Relaxed surfaces of Li14MnN5 (Cmmm)

Miller indices refer to the conventional cell with roughly a = 18.1 Å, b = 6.3 Å, c = 3.8 Å. A slab's termination, or an adsorbate's site, needn't be the most stable one. Unless it was free, the lattice is the bulk crystal's, which may come from another functional.

A (021) slab (84 Li, 6 Mn and 30 N atoms, net moment 2 μB), relaxed in r2SCAN with the first 45 atoms held:
120
Lattice="9.9151 0 0 -4.9576 9.1027 0 0 0 28.8817" pbc="T T F"
N 8.849 0 12.007
N 3.892 1.832 12.007
N -1.066 3.649 12.007
N 3.892 5.453 12.007
N -1.066 7.271 12.007
Li 3.241 0 12.796
Li 8.16 1.88 12.842
Li 3.232 3.664 12.806
Li -1.725 5.439 12.806
Li 3.203 7.223 12.842
Mn 0.409 0 13.224
Li 5.366 1.784 13.224
Li 0.409 3.593 13.224
Li 5.366 5.51 13.224
Li 0.409 7.318 13.224
Li 2.572 1.88 13.606
Li 7.501 3.664 13.642
Li 2.543 5.439 13.642
Li -2.385 7.223 13.606
Li 7.492 0 13.652
N 1.884 0 14.441
N 6.841 1.832 14.441
N 1.884 3.649 14.441
N 6.841 5.453 14.441
N 1.884 7.271 14.441
Li 6.191 0 15.229
Li 6.182 3.664 15.24
Li 1.225 5.439 15.24
Li 1.195 1.88 15.276
Li -3.762 7.223 15.276
Mn 3.359 0 15.658
Li 8.316 1.784 15.658
Li 3.359 3.593 15.658
Li -1.599 5.51 15.658
Li 3.359 7.318 15.658
Li 5.522 1.88 16.04
Li 0.565 7.223 16.04
Li 0.527 0 16.086
Li 0.535 3.664 16.076
Li 5.493 5.439 16.076
N 4.834 0 16.874
N -0.124 1.832 16.874
N 4.834 3.649 16.874
N -0.124 5.453 16.874
N 4.834 7.271 16.874
Li -1.768 4.068 6.37
Li -1.591 7.123 6.502
N -1.617 5.473 7.497
N -1.922 8.691 7.622
Li 0.291 5.852 7.793
Li -3.714 7.995 7.838
Li 2.218 8.835 7.885
Mn 4.609 0.134 8.213
Li 2.178 1.18 8.26
Li -0.433 1.672 8.351
Li 4.515 3.219 8.392
Li 6.577 5.082 8.445
Li -2.013 6.998 8.741
Li 6.675 2.11 8.791
Li 1.526 3.667 8.801
Li 4.112 6.851 8.815
Li -0.914 4.537 8.991
N 6.072 0.155 9.466
N 0.938 1.945 9.564
N 0.898 5.294 9.607
N 5.839 7.097 9.556
N 5.817 3.596 9.664
Li 0.849 7.216 9.777
Li -4.387 9.05 10.012
Li 5.394 5.374 10.382
Li 5.223 1.812 10.473
Mn 7.523 0.036 10.651
Li 0.483 3.651 10.672
Li 2.459 5.446 10.732
Li 2.459 1.758 10.759
Li 7.307 3.597 10.882
Li -2.681 7.308 10.96
Li -0.395 1.81 11.09
Li -0.37 8.879 11.106
Li 4.49 3.651 11.176
Li -0.319 5.683 11.166
Li 4.634 7.234 11.221
Li 4.114 1.873 17.659
Li 4.151 5.606 17.74
Li 4.022 8.936 17.674
Li -0.909 3.981 17.83
Li -1.004 6.86 17.883
Li 1.406 1.856 18.008
Li 6.309 3.511 18.091
Li 1.429 5.494 18.074
Li -3.715 7.489 18.19
Mn 1.196 9.03 18.186
Li 8.675 1.886 18.438
Li 3.543 3.671 18.526
Li -1.582 9.068 18.478
N 2.878 1.837 19.22
Li 3.28 7.246 19.157
N 7.698 0.063 19.296
N 2.951 5.351 19.303
Li -2.745 5.454 19.29
N 7.835 3.597 19.477
N -2.257 7.39 19.506
Li 7.077 1.897 19.781
Li 1.972 3.586 20.104
Li 2.084 0.384 20.21
Li -0.744 4.971 20.196
Li -0.618 7.749 20.44
Li 4.346 1.719 20.452
Li 4.235 5.217 20.624
Li 1.733 5.859 20.733
Mn 1.618 8.969 20.757
Li -0.635 2.972 20.886
Li 6.682 3.448 21.235
Li -3.092 7.015 21.171
N 6.098 1.371 21.345
N 0.597 4.348 21.449
N 1.005 7.655 21.589
Li 0.302 5.937 22.468
Li 1.486 3.292 22.645
Li 5.265 0.162 22.715

A (111) slab (112 Li, 8 Mn and 40 N atoms), relaxed in r2SCAN with the first 58 atoms held:
160
Lattice="10.3652 0 0 -3.7023 13.1667 0 0 0 27.1554" pbc="T T F"
N 7.67 5.19 11.323
N 0.636 11.774 11.323
Li 3.082 0.236 11.535
Li 6.414 6.819 11.535
Li 7.642 1.07 11.653
Li 1.831 1.863 11.749
Li 0.608 7.653 11.653
Li 5.163 8.446 11.749
N 0.51 3.569 11.968
N 3.841 10.152 11.968
Li -0.812 5.275 12.188
Li 2.52 11.858 12.188
Li 3.743 6.067 12.284
Li -3.291 12.651 12.284
Li 4.971 0.318 12.402
Li 8.303 6.902 12.402
N 3.715 1.947 12.614
N 7.046 8.53 12.614
Li 2.49 3.604 12.853
Li 7.015 4.412 12.942
Li 5.821 10.187 12.853
Li -0.019 10.995 12.942
Li 1.159 5.284 13.056
Li 4.49 11.868 13.056
N 6.895 0.337 13.254
N -0.138 6.921 13.254
Li 5.602 1.985 13.458
Li -1.432 8.568 13.458
Mn -0.196 2.815 13.578
Mn 3.136 9.398 13.578
Li 4.372 3.645 13.697
Li -2.661 10.229 13.697
N 3.079 5.293 13.902
N 6.41 11.876 13.902
Li 8.815 0.346 14.099
Li 1.781 6.929 14.099
Li 2.959 1.218 14.213
Li 6.291 7.802 14.213
Li 7.484 2.026 14.303
Li 0.45 8.609 14.303
N 6.259 3.683 14.542
N -0.774 10.266 14.542
Li 5.003 5.312 14.754
Li -2.031 11.895 14.754
Li -0.802 6.146 14.872
Li 2.529 12.729 14.872
Li 0.42 0.355 14.967
Li 3.752 6.939 14.967
N 9.464 2.061 15.187
N 2.43 8.645 15.187
Li 8.143 3.767 15.407
Li 1.109 10.351 15.407
Li 2.332 4.56 15.503
Li 5.663 11.143 15.503
Li 6.892 5.394 15.62
Li -0.142 11.978 15.62
N 2.304 0.439 15.832
N 5.635 7.023 15.832
Li 5.189 8.269 6.114
Li 1.553 0.999 6.215
Li 4.188 0.259 7.19
Li 7.735 7.262 7.444
N 2.705 1.534 7.452
Li 3.2 12.116 7.52
N 6.254 8.566 7.61
Li 5.882 4.014 7.725
Li 0.138 5.36 7.724
Li 2.153 3.314 7.764
Li -2.348 9.73 7.782
Li 0.462 8.045 7.894
Mn 5.25 10.148 7.87
N 5.804 0.304 8.241
N -0.999 6.809 8.265
Li 4.353 1.985 8.427
Li 9.331 2.651 8.684
N 1.808 5.04 8.815
Li 2.52 9.438 8.754
N 5.098 11.762 8.809
Li 5.065 7.492 8.869
Li 1.873 0.91 9.025
Li 7.614 0.225 9.098
Li 6.449 1.895 9.092
Li 3.699 4.595 9.277
N 5.289 3.524 9.379
Li 0.555 6.586 9.459
Li -1.054 8.297 9.505
Li 6.886 8.866 9.508
Li -3.24 11.522 9.544
Li 8.425 5.773 9.618
Li 2.721 6.658 9.629
N -1.924 10.046 9.611
Li 1.376 12.563 9.71
Li 9.649 0.178 9.777
N 1.301 8.437 9.86
Li 0.032 10.16 9.927
N 8.372 1.871 10.062
Li 7.028 3.54 10.299
Mn 1.117 4.166 10.257
Li 5.656 5.225 10.346
Mn 4.436 10.881 10.336
Li -1.282 11.761 10.441
N 4.533 6.895 10.621
N 1.15 0.224 10.68
Li 3.173 8.372 10.885
Li -0.156 1.779 10.965
Li 4.455 2.713 10.969
Li 8.912 3.513 11.137
Li 1.767 10.091 11.161
Li -2.386 9.592 11.35
Li 5.326 2.621 15.805
Li 1.173 2.123 15.994
Li 4.394 8.7 16.018
Li -1.514 9.501 16.186
Li 3.096 10.435 16.191
Li -0.233 3.841 16.271
N 8.773 5.319 16.535
N 1.791 11.989 16.475
Li 4.222 0.453 16.715
Mn 8.869 1.332 16.819
Li 7.65 6.988 16.81
Mn 1.824 8.047 16.898
Li 6.277 8.673 16.857
N 4.934 10.343 17.094
Li 2.908 2.054 17.229
N 1.639 3.776 17.295
Li 3.657 12.035 17.377
Li -2.138 12.817 17.445
N 4.865 2.167 17.545
Li 0.219 5.556 17.526
Li 4.88 6.44 17.537
Li 6.18 0.692 17.612
Li 6.42 3.347 17.647
Li 3.994 3.916 17.65
Li 2.385 5.628 17.697
N -2.348 8.69 17.776
Li -0.758 7.619 17.88
Li 6.858 10.319 18.062
Li 1.068 11.304 18.13
Li 5.691 11.987 18.059
N 8.207 0.451 18.346
Li 8.241 4.721 18.286
N 1.133 7.173 18.341
Li 0.42 2.776 18.402
Li 3.975 9.562 18.472
Li -1.412 10.229 18.729
N 3.939 5.404 18.89
N -2.863 11.91 18.914
Mn 8.055 2.065 19.286
Li 2.478 4.168 19.261
Li 5.288 2.484 19.373
Li 2.803 6.853 19.431
Li 7.423 8.201 19.43
Li 0.788 8.9 19.393
N 7.052 3.647 19.545
Li 10.107 0.098 19.636
Li 5.571 4.951 19.711
N 0.236 10.68 19.705
Li -1.247 11.955 19.965
Li 1.388 11.216 20.94
Li 8.117 3.944 21.041

A (311) slab (112 Li, 8 Mn and 40 N atoms, net moment 2 μB), relaxed in r2SCAN with the first 62 atoms held:
160
Lattice="10.3652 0 0 -1.0196 14.7213 0 0 0 26.0605" pbc="T T F"
Li 8.346 6.981 10.865
Li 7.836 14.341 10.865
Li 6.385 4.975 10.992
Li 5.875 12.336 10.992
N 2.418 0.885 11.167
N 1.908 8.246 11.167
Li 8.355 4.211 11.404
Li 7.845 11.572 11.404
Li 4.302 0.088 11.512
Mn 6.328 2.15 11.458
Li 3.792 7.449 11.512
Mn 5.819 9.51 11.458
N -0.127 3.414 11.75
N -0.636 10.774 11.75
Li 5.762 6.685 11.925
Li 5.252 14.045 11.925
Li 1.76 2.657 12.127
Li 3.801 4.679 12.051
Li 1.251 10.017 12.127
Li 3.291 12.04 12.051
N 7.682 5.941 12.327
N 7.172 13.302 12.327
Li 3.643 1.898 12.5
Li 3.133 9.259 12.5
Li 1.253 7.207 12.633
Li 0.743 14.568 12.633
Li 9.606 5.187 12.724
Li 9.096 12.547 12.724
N 5.623 1.107 12.898
N 5.113 8.468 12.898
Li 1.13 4.389 13.072
Li 0.62 11.749 13.072
Li 9.483 2.368 13.163
Li 8.973 9.729 13.163
Li 7.603 0.317 13.296
Li 7.093 7.677 13.296
N 3.054 3.634 13.468
N 2.544 10.995 13.468
Li 6.935 4.896 13.744
Li 8.976 6.919 13.669
Li 6.425 12.257 13.744
Li 8.466 14.279 13.669
Li 4.974 2.891 13.871
Li 4.464 10.251 13.871
N 0.497 6.162 14.045
N -0.012 13.522 14.045
Mn 4.918 0.065 14.337
Li 6.944 2.127 14.283
Mn 4.408 7.426 14.337
Li 6.435 9.487 14.283
Li 2.381 5.364 14.391
Li 1.871 12.725 14.391
N 8.828 1.329 14.629
N 8.318 8.69 14.629
Li 4.351 4.6 14.804
Li 3.842 11.961 14.804
Li 2.39 2.595 14.93
Li 1.88 9.955 14.93
Li 0.35 0.572 15.006
Li -0.16 7.933 15.006
N 6.271 3.857 15.206
N 5.761 11.218 15.206
Li 6.456 7.936 6.615
Li 4.652 1.316 7.122
Li 5.432 4.343 7.278
N 6.942 9.589 7.453
Li 4.678 9.929 7.469
Li 2.062 6.711 7.561
Li 6.159 13.593 7.551
Li 1.797 11.623 7.698
Li 8.893 8.991 7.894
N 6.313 0.758 8.048
Li -0.784 11.885 8.045
N 7.667 12.457 8.045
Li 2.675 4.255 8.24
Li 0.289 2.115 8.299
N 4.399 2.93 8.305
N 3.211 10.564 8.419
Mn 7.075 10.957 8.436
Li 8.977 13.927 8.448
Li 8.151 1.098 8.497
Li 9.716 6.282 8.506
N 1.274 5.515 8.815
Mn 5.911 2.218 8.91
N 0.664 12.892 8.898
Li 4.944 6.747 9.153
Li 7.112 8.494 9.177
Li 4.511 14.278 9.338
N 9.783 0.9 9.41
N 9.164 7.98 9.476
Li 4.632 11.24 9.489
Li 2.629 9.244 9.61
Li 2.606 11.976 9.559
Li 4.702 4.197 9.748
Li 0.155 14.657 9.719
Li 3.36 1.841 9.762
Li 0.697 7.216 9.895
N 6.994 3.175 10.03
Li 2.649 6.113 10.133
N 6.591 10.579 10.135
Li 1.992 13.861 10.116
Li 0.567 4.429 10.237
Li 8.947 2.44 10.289
Li 0.039 11.853 10.349
Li 8.52 9.745 10.415
N 4.546 5.773 10.707
Li 0.092 9.046 10.663
N 3.961 13.126 10.671
Li 0.52 1.629 10.862
Li 1.804 7.249 15.359
Li 1.285 14.596 15.461
Li 8.252 3.087 15.554
Li -0.115 5.178 15.585
Li 7.725 10.453 15.574
Li -0.65 12.501 15.556
N 3.699 6.358 15.709
N 3.18 13.735 15.711
Li 8.102 0.25 16.092
Li 10.054 2.219 16.094
Li 5.665 5.746 16.067
Li 7.577 7.628 16.106
Li 9.608 9.666 16.069
Li 5.109 13.125 16.148
N 1.561 1.548 16.303
N 1.083 8.821 16.292
Li 7.499 4.758 16.486
Li 6.955 12.141 16.5
Li 5.572 2.927 16.682
Li 5.119 10.228 16.702
Li 3.435 1.403 17.031
N 9.533 4.078 17.049
Li 2.971 8.616 16.998
N 8.928 11.449 17.012
Li 1.221 3.26 17.06
Li 0.944 10.465 17.226
Mn 3.04 5.653 17.304
Mn 2.62 13.224 17.367
N 6.859 6.345 17.527
Li 5.253 7.626 17.539
N 6.386 13.826 17.543
Li 5.812 0.438 17.582
Li 1.086 0.585 17.834
Li 0.528 7.878 17.799
Li 8.67 5.732 17.859
Li 8.151 13.072 17.872
N 4.419 9.242 18.133
N 1.891 11.88 18.065
Li 0.026 12.282 18.131
N 4.884 2.088 18.189
Li 0.435 4.96 18.349
Li 8.841 2.985 18.409
Li 8.265 10.35 18.372
Li 5.944 5.032 18.572
Li 3.199 10.595 18.595
Li 5.247 12.745 18.602
Li 3.534 3.19 18.775
Li 8.085 0.25 18.862
Li 7.409 7.53 18.876
Li 5.975 2.096 19.637
Li 5.406 9.362 19.636

A (401) slab (112 Li, 8 Mn and 40 N atoms, net moment 4 μB), relaxed in r2SCAN with the first 58 atoms held:
160
Lattice="6.31 0 0 0 23.7784 0 0 0 25.9912" pbc="T T F"
Li 3.155 10.369 10.915
Li 0 22.258 10.915
N 3.155 1.058 11.246
N 0 12.947 11.246
Li 1.082 1.021 11.277
Li 5.228 1.021 11.277
Li 2.073 12.91 11.277
Li 4.237 12.91 11.277
Mn 0 3.69 11.532
Mn 3.155 15.579 11.532
N 3.155 6.322 11.817
Li 1.082 6.359 11.786
Li 5.228 6.359 11.786
N 0 18.211 11.817
Li 2.073 18.248 11.786
Li 4.237 18.248 11.786
Li 0 8.9 12.149
Li 3.155 20.79 12.149
Li 1.036 11.544 12.425
Li 5.274 11.544 12.425
N 3.155 11.555 12.415
N 0 23.444 12.415
Li 2.119 23.433 12.425
Li 4.191 23.433 12.425
Li 3.155 2.324 12.68
Li 0 14.213 12.68
N 0 4.92 12.996
Li 2.133 4.92 12.996
Li 4.177 4.92 12.996
Li 1.022 16.809 12.996
N 3.155 16.809 12.996
Li 5.288 16.809 12.996
Li 3.155 7.516 13.312
Li 0 19.405 13.312
N 0 10.174 13.576
Li 2.119 10.185 13.567
Li 4.191 10.185 13.567
Li 1.036 22.074 13.567
N 3.155 22.063 13.576
Li 5.274 22.074 13.567
Li 0 0.939 13.843
Li 3.155 12.829 13.843
Li 1.082 3.481 14.205
N 3.155 3.518 14.174
Li 5.228 3.481 14.205
N 0 15.407 14.174
Li 2.073 15.37 14.205
Li 4.237 15.37 14.205
Mn 0 6.15 14.46
Mn 3.155 18.039 14.46
Li 1.082 8.819 14.714
N 3.155 8.782 14.745
Li 5.228 8.819 14.714
N 0 20.671 14.745
Li 2.073 20.708 14.714
Li 4.237 20.708 14.714
Li 0 11.36 15.076
Li 3.155 23.25 15.076
Li 2.887 17.018 6.583
Li 0.362 6.706 6.72
Li 4.573 4.819 6.957
Li 2.881 23.527 6.972
Li 3.262 20.742 7.071
Li 5.254 11.9 7.278
Li 5.029 15.5 7.312
Li 1.069 14.691 7.515
N 3.043 15.33 7.486
Li 3.521 2.462 7.611
Li 1.609 11.483 7.743
Li 3.255 8.173 7.838
Li 1.858 4.683 7.915
N 6.238 5.319 7.874
N 3.411 12.345 7.868
Li 6.198 19.565 8.156
N 3.283 22.248 8.211
N 6.243 10.631 8.324
Li 5.225 22.251 8.296
Mn 3.171 13.868 8.414
Li 4.121 10.592 8.604
N 3.665 3.965 8.729
N 6.23 15.602 8.829
Li 1.717 16.349 8.76
Li 1.54 21.694 8.778
Mn 5.751 3.769 8.899
Li 4.478 5.914 8.919
Li 1.358 9.471 9.056
Li 3.196 18.71 9.148
Li 4.241 16.041 9.195
Li 0.447 6.457 9.318
Li 5.47 9.023 9.352
N 6.188 20.97 9.448
N 3.264 9.048 9.483
Li 3.965 21.021 9.632
Li 3.195 23.634 9.673
Li 1.823 2.498 9.771
Li 0.025 11.727 9.82
Li 5.316 14.14 9.83
Li 1.055 14.415 10.071
N 6.2 2.394 10.228
Li 4.121 2.467 10.186
N 3.197 14.291 10.157
Li 6.251 16.95 10.353
Li 3.028 4.876 10.495
Li 1.269 19.868 10.479
Li 2.07 7.851 10.585
N 6.296 7.656 10.681
Li 4.224 7.842 10.713
Li 5.346 19.644 10.699
N 3.232 19.555 10.761
N 6.233 2.174 15.23
Li 4.119 2.085 15.292
Li 5.241 13.887 15.278
N 3.169 14.073 15.31
Li 1.085 13.878 15.406
Li 1.886 1.861 15.512
Li 0.127 16.853 15.496
Li 3.214 4.779 15.638
N 6.268 7.438 15.834
N 3.265 19.335 15.764
Li 5.344 19.262 15.806
Li 2.1 7.314 15.92
Li 4.149 7.589 16.161
Li 3.13 10.002 16.171
Li 1.332 19.231 16.22
Li 6.27 21.873 16.319
Li 5.5 0.708 16.359
N 3.276 0.759 16.543
N 6.201 12.681 16.508
Li 3.995 12.706 16.639
Li 2.708 15.272 16.673
Li 6.269 3.019 16.844
Li 5.224 5.688 16.797
Li 1.797 12.258 16.935
Li 4.987 15.815 17.072
Mn 3.714 17.96 17.092
Li 1.615 0.035 17.213
Li 1.438 5.38 17.231
N 3.235 6.127 17.162
N 5.8 17.764 17.262
Li 5.344 11.137 17.387
Mn 6.294 7.861 17.577
N 3.222 11.098 17.667
Li 4.24 23.257 17.695
Li 3.267 2.164 17.835
N 6.182 23.26 17.78
N 6.054 9.384 18.123
N 3.227 16.41 18.117
Li 1.297 17.046 18.076
Li 1.546 10.246 18.248
Li 6.209 13.556 18.153
Li 5.944 19.267 18.38
N 0.112 6.399 18.505
Li 2.086 7.038 18.476
Li 4.436 6.229 18.679
Li 4.211 9.829 18.713
Li 6.203 0.987 18.92
Li 4.892 16.91 19.034
Li 0.274 21.98 19.02
Li 2.793 15.023 19.271
Li 0.268 4.711 19.409

A (221) slab (140 Li, 10 Mn and 50 N atoms, net moment 1.6 μB), relaxed in r2SCAN with the first 76 atoms held:
200
Lattice="9.9151 0 0 4.0156 18.8449 0 0 0 26.1818" pbc="T T F"
Mn 9.382 7.851 10.987
Mn 11.39 17.273 10.987
Li 5.211 0.343 11.104
Li 7.219 9.766 11.104
N 0.942 4.011 11.22
N 2.95 13.434 11.22
Li 2.417 0.153 11.448
Li 6.55 7.74 11.401
Li 4.425 9.575 11.448
Li 8.558 17.163 11.401
Li 10.198 2.076 11.53
Li 12.206 11.498 11.53
N 5.899 5.767 11.69
N 7.907 15.19 11.69
Li 9.538 0.146 11.842
Li 11.546 9.568 11.842
Li 7.374 1.899 11.915
Li 9.382 11.322 11.915
Li 5.24 3.791 11.989
Li 7.248 13.214 11.989
N 10.857 7.537 12.163
N 12.865 16.959 12.163
Li 4.551 1.86 12.337
Li 6.559 11.282 12.337
Li 2.417 3.752 12.411
Li 4.425 13.174 12.411
Li 10.168 5.505 12.484
Li 12.176 14.928 12.484
N 5.899 9.306 12.636
N 7.907 18.729 12.636
Li 9.508 3.575 12.796
Li 11.516 12.998 12.796
Li 7.374 5.499 12.878
Li 5.249 7.333 12.925
Li 9.382 14.921 12.878
Li 7.257 16.756 12.925
N 8.849 1.64 13.106
N 10.857 11.062 13.106
Li 4.58 5.308 13.222
Li 6.588 14.73 13.222
Mn 2.417 7.222 13.339
Mn 4.425 16.645 13.339
Li 10.168 9.137 13.455
Li 12.176 18.56 13.455
N 3.892 3.383 13.571
N 5.899 12.805 13.571
Li 9.5 7.112 13.752
Li 7.374 8.946 13.799
Li 11.508 16.534 13.752
Li 9.382 18.369 13.799
Li 3.232 1.447 13.881
Li 5.24 10.87 13.881
N 8.849 5.139 14.041
N 10.857 14.561 14.041
Li 4.58 8.94 14.193
Li 6.588 18.362 14.193
Li 0.409 1.271 14.266
Li 8.19 3.163 14.34
Li 2.417 10.693 14.266
Li 10.198 12.585 14.34
N 3.892 6.908 14.514
N 5.899 16.331 14.514
Li 7.501 1.231 14.688
Li 9.508 10.654 14.688
Li 5.366 3.123 14.762
Li 3.203 4.877 14.835
Li 7.374 12.546 14.762
Li 5.211 14.299 14.835
N 8.849 8.678 14.987
N 10.857 18.1 14.987
Li 2.543 2.947 15.147
Li 4.551 12.369 15.147
Li 10.324 4.87 15.229
Li 12.332 14.292 15.229
Li 8.199 6.705 15.276
Li 10.206 16.127 15.276
Li 8.099 0.996 6.679
Li 11.397 10.481 6.662
Li 8.716 9.985 6.93
Li 3.712 12.645 6.964
Li 3.411 1.288 7.134
Li 5.533 10.692 7.183
Li 0.922 2.472 7.524
Li 8.588 3.9 7.464
Li 4.037 7.256 7.564
Li 6.178 16.605 7.605
Li 10.494 12.761 7.675
N 8.913 2.09 7.839
Li 8.436 14.64 7.817
Li 6.264 5.374 7.926
N 5.018 8.904 7.862
N 10.067 10.795 7.906
N 7.061 18.311 7.866
N 2.771 2.729 8.282
Li 2.862 4.673 8.313
N 4.91 12.213 8.272
Li 13.395 16.585 8.348
Li 11.343 7.466 8.459
Mn 6.597 8.459 8.526
Li 5.142 14.119 8.521
Li 10.577 15.873 8.534
Mn 8.625 17.798 8.503
Li 8.523 6.611 8.573
Li 4.123 10.449 8.839
N 7.736 4.862 8.904
N 9.79 14.085 8.944
Li 2.324 0.961 9.017
Li 7.49 2.814 8.98
Li 9.574 0.918 9.124
N 2.957 6.557 9.105
Li 9.109 12.063 9.148
Li 11.396 10.362 9.22
N 5.02 15.953 9.155
Li 5.747 17.822 9.244
Li 4.444 2.549 9.332
Li 3.785 8.403 9.298
Li 8.834 9.877 9.336
Li 6.632 0.628 9.433
Li 6.445 11.862 9.44
Li 3.773 12.425 9.849
Li 1.779 2.98 9.901
Li 9.382 4.279 9.924
N 7.915 8.117 9.881
N 9.948 17.517 9.863
Li 11.361 13.764 10.048
Li 9.228 15.555 10.201
Li 7.245 6.149 10.258
N 0.912 0.364 10.408
Li 6.534 4.162 10.383
Li 4.427 6.06 10.376
N 2.885 9.828 10.356
Li 6.495 15.548 10.395
Li 1.738 5.593 10.465
Li 8.564 13.596 10.465
Li 3.778 15.017 10.507
Li 4.265 17.313 10.622
N 5.92 2.226 10.658
Li 2.284 7.88 10.668
N 7.877 11.679 10.758
N 2.03 0.992 15.367
N 4.054 10.405 15.378
Li 9.319 14.053 15.702
N 6.902 2.704 15.772
Li 7.389 4.63 15.826
Mn 5.265 6.737 15.817
N 8.88 12.137 15.77
Mn 7.305 16.204 15.774
Li 2.497 6.563 16.021
Li 3.133 8.804 16.034
Li 8.087 10.335 16.15
Li 4.509 15.957 16.082
Li 5.167 18.195 16.069
Li 6.111 0.913 16.154
Li 10.4 8.432 16.18
Li 12.378 17.843 16.166
N 1.908 4.666 16.447
N 3.867 14.096 16.436
Li 9.623 17.755 16.521
Li 3.496 0.692 16.613
Li 7.702 8.306 16.603
Li 5.522 10.081 16.642
Li 1.051 1.676 16.837
Li 3.063 11.124 16.846
Li 8.362 2.36 16.9
N 6.816 6.47 16.855
N 8.81 15.881 16.879
Li 10.294 11.879 16.964
Li 5.858 2.732 17.369
N 1.992 7.935 17.357
Li 7.747 12.234 17.356
N 3.897 17.394 17.368
Li 3.371 4.242 17.594
Li 11.117 6.218 17.632
Li 12.51 13.177 17.618
Li 12.966 15.674 17.643
Li 10.648 3.694 17.683
Li 5.176 13.545 17.738
N 5.082 0.433 17.778
N 7.109 9.816 17.797
Li 7.458 14.635 17.808
Mn 5.829 5.358 18.068
N 9.661 2.155 18.201
N 11.63 11.529 18.182
Mn 9.982 15.227 18.216
Li 9.697 0.239 18.312
Li 11.714 9.625 18.299
Li 5.313 16.705 18.343
Li 8.308 17.588 18.289
Li 3.453 7.376 18.377
Li 6.501 8.088 18.398
Li 6.75 0.08 18.57
Li 8.79 10.056 18.595
N 4.968 3.836 18.714
N 6.753 13.159 18.698
Li 4.51 1.893 18.936
Li 6.374 11.265 18.922
Li 8.582 2.919 19.435
Li 10.939 12.539 19.529
Li 7.615 13.762 20.149
Li 4.547 4.744 20.255

A (111) slab (112 Li, 8 Mn and 40 N atoms, net moment 2 μB), relaxed in r2SCAN with the first 58 atoms held:
160
Lattice="10.3652 0 0 -3.7023 13.1667 0 0 0 27.0595" pbc="T T F"
N 3.715 1.947 11.224
N 7.046 8.53 11.224
Li 2.49 3.604 11.463
Li 5.821 10.187 11.463
Li 7.015 4.412 11.553
Li -0.019 10.995 11.553
Li 1.159 5.284 11.667
Li 4.49 11.868 11.667
N 6.895 0.337 11.864
N -0.138 6.921 11.864
Li 5.602 1.985 12.069
Li -1.432 8.568 12.069
Mn -0.196 2.815 12.188
Mn 3.136 9.398 12.188
Li 4.372 3.645 12.307
Li -2.661 10.229 12.307
N 3.079 5.293 12.512
N 6.41 11.876 12.512
Li 8.815 0.346 12.709
Li 1.781 6.929 12.709
Li 2.959 1.218 12.823
Li 6.291 7.802 12.823
Li 7.484 2.026 12.913
Li 0.45 8.609 12.913
N 6.259 3.683 13.152
N -0.774 10.266 13.152
Li 5.003 5.312 13.364
Li -2.031 11.895 13.364
Li -0.802 6.146 13.482
Li 2.529 12.729 13.482
Li 0.42 0.355 13.578
Li 3.752 6.939 13.578
N 9.464 2.061 13.797
N 2.43 8.645 13.797
Li 8.143 3.767 14.017
Li 1.109 10.351 14.017
Li 2.332 4.56 14.113
Li 5.663 11.143 14.113
Li 6.892 5.394 14.231
Li -0.142 11.978 14.231
N 2.304 0.439 14.443
N 5.635 7.023 14.443
Li 1.079 2.096 14.682
Li 4.411 8.68 14.682
Li 5.604 2.904 14.772
Li -1.43 9.488 14.772
Li -0.252 3.777 14.885
Li 3.08 10.36 14.885
N 8.816 5.413 15.083
N 1.782 11.997 15.083
Li 4.191 0.477 15.287
Li 7.522 7.061 15.287
Mn 8.759 1.308 15.407
Mn 1.725 7.891 15.407
Li 2.961 2.138 15.526
Li 6.293 8.721 15.526
N 1.668 3.785 15.731
N 4.999 10.369 15.731
Li 5.685 3.898 6.262
Li -1.136 10.683 6.33
Li 6.68 9.977 7.275
Li 4.488 13.061 7.388
Li 3.25 3.187 7.531
Li 1.094 6.429 7.543
Li 0.046 1.336 7.82
N 5.558 11.464 7.83
Li 6.731 2.161 7.934
N 5.15 3.381 7.896
Li 3.375 7.943 7.862
Li -0.251 8.768 7.914
N -1.813 9.984 7.853
N 2.13 4.739 8.065
Li 4.138 5.196 8.301
Li -2.859 11.837 8.253
Li 1.662 12.367 8.427
Li -1.619 5.787 8.473
N 8.48 1.509 8.6
N 1.445 8.03 8.617
Mn 0.816 4.017 8.865
Li 6.289 4.492 8.93
Mn 4.334 10.692 8.869
Li -0.693 10.985 8.981
Li 5.781 12.932 9.117
Li 2.426 6.321 9.22
N 1.024 0.369 9.324
N 4.347 6.891 9.332
Li 8.467 3.391 9.357
Li 1.592 9.978 9.369
Li 7.741 9.236 9.518
Li 4.513 2.621 9.607
Li 2.967 0.055 9.718
Li 6.301 6.667 9.736
Li -0.333 1.724 9.899
N 7.727 5.222 9.92
Li 3.013 8.301 9.913
N 0.712 11.805 9.922
Li 7.484 0.979 10.185
Li 0.435 7.621 10.203
Li 1.896 1.841 10.298
Li 5.194 8.419 10.321
N 0.516 3.553 10.604
N 3.773 10.089 10.606
Li -0.861 5.174 10.813
Li 2.482 11.741 10.811
Li 4.835 0.277 11.025
Li 4.028 6.058 11.026
Li 8.157 6.875 11.02
Li -3.045 12.643 10.995
Li 0.342 5.353 15.996
Li 3.706 11.976 15.958
Li 6.079 0.545 16.096
Li -0.986 7.082 16.13
Li -2.13 12.89 16.135
Li 4.944 6.282 16.154
N 4.848 2.164 16.333
N -2.165 8.734 16.33
Li 3.615 3.83 16.501
Li 6.948 10.412 16.528
Li 8.059 4.631 16.688
Li 1.048 11.24 16.693
Li 2.367 5.561 16.821
Li 5.726 12.192 16.784
N 7.984 0.519 16.925
N 0.923 7.075 16.9
Li 6.895 2.273 17.171
Li -0.195 8.822 17.205
Li 1.122 3.092 17.399
Li 4.466 9.706 17.414
Li 5.478 3.856 17.543
Li -1.522 10.49 17.549
N 4.103 5.378 17.698
N -2.921 11.967 17.705
Li 4.273 1.386 18.009
Li 7.595 7.979 18.011
N 0.352 10.35 18.246
Li 0.231 0.672 18.347
N 7.336 3.804 18.278
Li 3.638 7.218 18.393
Li 9.079 2.829 18.459
Li 2.07 9.396 18.46
Mn 7.504 0.008 18.678
Li 5.772 5.788 18.746
Mn 0.501 6.583 18.69
Li -1.324 12.46 18.757
Li 3.102 4.464 19.032
Li 6.437 11.1 19.048
N 0.582 2.485 19.064
N 3.912 9.048 19.055
Li 0.878 11.962 19.135
Li 7.937 5.384 19.164
N 3.699 0.462 19.533
N 7.028 7.045 19.522
Li 2.175 1.625 19.79
Li 6.793 2.901 19.78
Li 5.515 8.194 19.784
Li -0.183 9.479 19.778
Li 0.307 3.911 20.165
Li 3.637 10.484 20.152
Li 5.036 0.64 20.726
Li -1.993 7.286 20.694
